Relaxed crystal structures

Ti5Sb3N (P63/mcm), relaxed in r2SCAN:
{"group": "P6_3/mcm", "cell": {"a": 7.922, "c": 5.54}, "sites": [["Ti", "4d", "1/3", "2/3", 0], ["Ti", "6g", 0.2076, 0, 0.25], ["Sb", "6g", 0.5962, 0, 0.25], ["N", "2b", 0, 0, 0]]}
